Relaxed structures: P42/nmc ZrO2(001) on R-3m NiCl2(0001)

5 cells of ZrO2(001) on 6 of NiCl2(0001), with [100] along [2-1-10]; the film is strained by −0.4% and −4.2% in the plane and +1.2% along its normal. The learned potential PET-MAD placed the film on the substrate, for up to three pairs of terminations. DFT then relaxed up to 6 Å on each side of the interface, with the rest of the substrate held and the rest of the film rigid, and the same atoms of each slab alone.

The interface (48 Cl, 24 Ni, 70 O and 35 Zr atoms), relaxed in r2SCAN+rVV10:
177
Lattice="3.4459 0 0 0 17.9056 0 0 0 53.76" pbc="T T F"
Cl 0 1.99 6.607
Cl 1.723 4.974 6.607
Cl 0 7.958 6.607
Cl 1.723 10.942 6.607
Cl 0 13.927 6.607
Cl 1.723 16.911 6.607
Ni 0 0 7.926
Ni 1.723 2.984 7.926
Ni 0 5.968 7.926
Ni 1.723 8.953 7.926
Ni 0 11.937 7.926
Ni 1.723 14.921 7.926
Cl 1.723 0.995 9.245
Cl 0 3.979 9.245
Cl 1.723 6.963 9.245
Cl 0 9.948 9.245
Cl 1.723 12.932 9.245
Cl 0 15.916 9.245
Cl 0 0 12.306
Cl 1.723 2.984 12.306
Cl 0 5.968 12.306
Cl 1.723 8.953 12.306
Cl 0 11.937 12.306
Cl 1.723 14.921 12.306
Ni 1.723 0.995 13.625
Ni 0 3.979 13.625
Ni 1.723 6.963 13.625
Ni 0 9.948 13.625
Ni 1.723 12.932 13.625
Ni 0 15.916 13.625
Cl 0 1.99 14.944
Cl 1.723 4.974 14.944
Cl 0 7.958 14.944
Cl 1.723 10.942 14.944
Cl 0 13.927 14.944
Cl 1.723 16.911 14.944
Cl 1.723 0.995 18.004
Cl 0 3.979 18.004
Cl 1.723 6.963 18.004
Cl 0 9.948 18.004
Cl 1.723 12.932 18.004
Cl 0 15.916 18.004
Ni 0 1.99 19.323
Ni 1.723 4.974 19.323
Ni 0 7.958 19.323
Ni 1.723 10.942 19.323
Ni 0 13.927 19.323
Ni 1.723 16.911 19.323
Cl 0 0 20.642
Cl 1.723 2.984 20.642
Cl 0 5.968 20.642
Cl 1.723 8.953 20.642
Cl 0 11.937 20.642
Cl 1.723 14.921 20.642
Cl 0.001 1.994 23.7
Cl 1.722 4.978 23.714
Cl 0 7.957 23.717
Cl 1.722 10.938 23.707
Cl 0 13.922 23.692
Cl 1.721 16.913 23.688
Ni 0.001 -0.001 25.008
Ni 1.722 2.981 25.023
Ni 0 5.967 25.038
Ni 1.722 8.954 25.035
Ni 0.002 11.94 25.021
Ni 1.72 14.923 25.005
Cl 1.734 0.983 26.333
Cl 3.438 3.967 26.349
Cl 1.733 12.943 26.336
Cl 3.433 15.915 26.319
Cl 1.729 6.964 26.362
Cl 3.439 9.96 26.351
O 0.65 1.585 29.269
O 0.797 5.169 29.261
O 0.796 8.723 29.262
O 0.646 12.3 29.269
O 0.882 15.895 29.283
Zr 2.37 1.573 30.273
Zr 2.522 5.156 30.266
Zr 2.521 8.733 30.267
Zr 2.365 12.314 30.272
Zr 2.608 15.896 30.284
O 2.469 3.365 31.213
O 2.486 6.944 31.217
O 2.468 10.524 31.216
O 2.479 14.104 31.222
O 2.48 17.689 31.223
O 0.761 1.575 31.936
O 0.752 5.155 31.928
O 0.752 8.735 31.928
O 0.761 12.315 31.936
O 0.747 15.898 31.945
Zr 0.764 3.367 32.909
Zr 0.764 6.944 32.907
Zr 0.765 10.521 32.91
Zr 0.764 14.103 32.917
Zr 0.764 17.691 32.917
O 2.486 3.375 33.969
O 2.488 6.955 33.969
O 2.487 10.536 33.97
O 2.487 14.117 33.976
O 2.487 17.7 33.976
O 0.764 1.586 34.527
O 0.765 5.165 34.525
O 0.765 8.746 34.525
O 0.764 12.328 34.527
O 0.765 15.91 34.529
Zr 2.488 1.575 35.592
Zr 2.488 5.156 35.592
Zr 2.488 8.737 35.592
Zr 2.488 12.318 35.592
Zr 2.488 15.9 35.592
O 2.488 3.366 36.63
O 2.488 6.947 36.63
O 2.488 10.528 36.63
O 2.488 14.109 36.63
O 2.488 17.69 36.63
O 0.765 1.575 37.16
O 0.765 5.156 37.16
O 0.765 8.737 37.16
O 0.765 12.319 37.16
O 0.765 15.9 37.16
Zr 0.765 3.366 38.198
Zr 0.765 6.947 38.198
Zr 0.765 10.528 38.198
Zr 0.765 14.109 38.198
Zr 0.765 17.69 38.198
O 2.488 3.365 39.285
O 2.488 6.947 39.285
O 2.488 10.528 39.285
O 2.488 14.109 39.285
O 2.488 17.69 39.285
O 0.765 1.575 39.772
O 0.765 5.156 39.772
O 0.765 8.737 39.772
O 0.765 12.319 39.772
O 0.765 15.9 39.772
Zr 2.488 1.575 40.858
Zr 2.488 5.156 40.858
Zr 2.488 8.737 40.858
Zr 2.488 12.318 40.858
Zr 2.488 15.9 40.858
O 2.484 3.366 41.869
O 2.484 6.947 41.869
O 2.484 10.528 41.869
O 2.484 14.109 41.869
O 2.484 17.69 41.869
O 0.76 1.576 42.469
O 0.76 5.157 42.469
O 0.76 8.738 42.469
O 0.76 12.319 42.469
O 0.76 15.9 42.469
Zr 0.757 3.367 43.474
Zr 0.757 6.948 43.474
Zr 0.757 10.529 43.474
Zr 0.757 14.11 43.474
Zr 0.757 17.691 43.474
O 2.48 3.374 44.507
O 2.48 6.955 44.507
O 2.48 10.537 44.507
O 2.48 14.118 44.507
O 2.48 17.699 44.507
O 0.758 1.585 45.19
O 0.758 5.166 45.19
O 0.758 8.747 45.19
O 0.758 12.328 45.19
O 0.758 15.909 45.19
Zr 2.481 1.58 46.196
Zr 2.481 5.162 46.196
Zr 2.481 8.743 46.196
Zr 2.481 12.324 46.196
Zr 2.481 15.905 46.196
O 2.478 3.372 47.149
O 2.478 6.953 47.149
O 2.478 10.535 47.149
O 2.478 14.116 47.149
O 2.478 17.697 47.149

The strained slab of P42/nmc ZrO2(001) alone (70 O and 35 Zr atoms), relaxed in r2SCAN+rVV10:
105
Lattice="3.4459 0 0 0 17.9056 0 0 0 32" pbc="T T F"
O 0.763 1.559 7.064
O 0.765 5.139 7.064
O 0.765 8.72 7.064
O 0.763 12.302 7.064
O 0.764 15.883 7.064
Zr 2.486 1.558 8.071
Zr 2.488 5.139 8.071
Zr 2.488 8.721 8.071
Zr 2.486 12.302 8.071
Zr 2.487 15.883 8.071
O 2.489 3.349 9.018
O 2.489 6.93 9.018
O 2.489 10.511 9.018
O 2.489 14.092 9.018
O 2.489 17.673 9.018
O 0.766 1.559 9.727
O 0.766 5.14 9.727
O 0.766 8.722 9.727
O 0.766 12.303 9.726
O 0.767 15.884 9.727
Zr 0.767 3.35 10.707
Zr 0.767 6.931 10.707
Zr 0.766 10.512 10.707
Zr 0.766 14.093 10.707
Zr 0.765 17.674 10.707
O 2.49 3.353 11.767
O 2.49 6.934 11.767
O 2.49 10.515 11.767
O 2.489 14.096 11.767
O 2.489 17.677 11.767
O 0.767 1.562 12.319
O 0.767 5.143 12.319
O 0.767 8.724 12.319
O 0.767 12.305 12.319
O 0.767 15.887 12.319
Zr 2.491 1.558 13.387
Zr 2.491 5.139 13.387
Zr 2.491 8.72 13.387
Zr 2.491 12.302 13.387
Zr 2.491 15.883 13.387
O 2.491 3.349 14.425
O 2.491 6.93 14.425
O 2.491 10.511 14.425
O 2.491 14.092 14.425
O 2.491 17.673 14.425
O 0.768 1.558 14.955
O 0.768 5.139 14.955
O 0.768 8.72 14.955
O 0.768 12.302 14.955
O 0.768 15.883 14.955
Zr 0.768 3.349 15.993
Zr 0.768 6.93 15.993
Zr 0.768 10.511 15.993
Zr 0.768 14.092 15.993
Zr 0.768 17.673 15.993
O 2.491 3.349 17.08
O 2.491 6.93 17.08
O 2.491 10.511 17.08
O 2.491 14.092 17.08
O 2.491 17.673 17.08
O 0.768 1.558 17.566
O 0.768 5.139 17.566
O 0.768 8.72 17.566
O 0.768 12.302 17.566
O 0.768 15.883 17.566
Zr 2.491 1.558 18.653
Zr 2.491 5.139 18.653
Zr 2.491 8.72 18.653
Zr 2.491 12.302 18.653
Zr 2.491 15.883 18.653
O 2.487 3.349 19.663
O 2.487 6.93 19.663
O 2.487 10.511 19.663
O 2.487 14.092 19.663
O 2.487 17.674 19.663
O 0.763 1.559 20.263
O 0.763 5.14 20.263
O 0.763 8.721 20.263
O 0.763 12.303 20.263
O 0.763 15.884 20.263
Zr 0.76 3.35 21.269
Zr 0.76 6.931 21.269
Zr 0.76 10.512 21.269
Zr 0.76 14.093 21.269
Zr 0.76 17.674 21.269
O 2.483 3.357 22.302
O 2.483 6.938 22.302
O 2.483 10.52 22.302
O 2.483 14.101 22.302
O 2.483 17.682 22.302
O 0.761 1.568 22.985
O 0.761 5.149 22.985
O 0.761 8.73 22.985
O 0.761 12.311 22.985
O 0.761 15.893 22.985
Zr 2.484 1.563 23.991
Zr 2.484 5.145 23.991
Zr 2.484 8.726 23.991
Zr 2.484 12.307 23.991
Zr 2.484 15.888 23.991
O 2.481 3.355 24.943
O 2.481 6.936 24.943
O 2.481 10.518 24.943
O 2.481 14.099 24.943
O 2.481 17.68 24.943
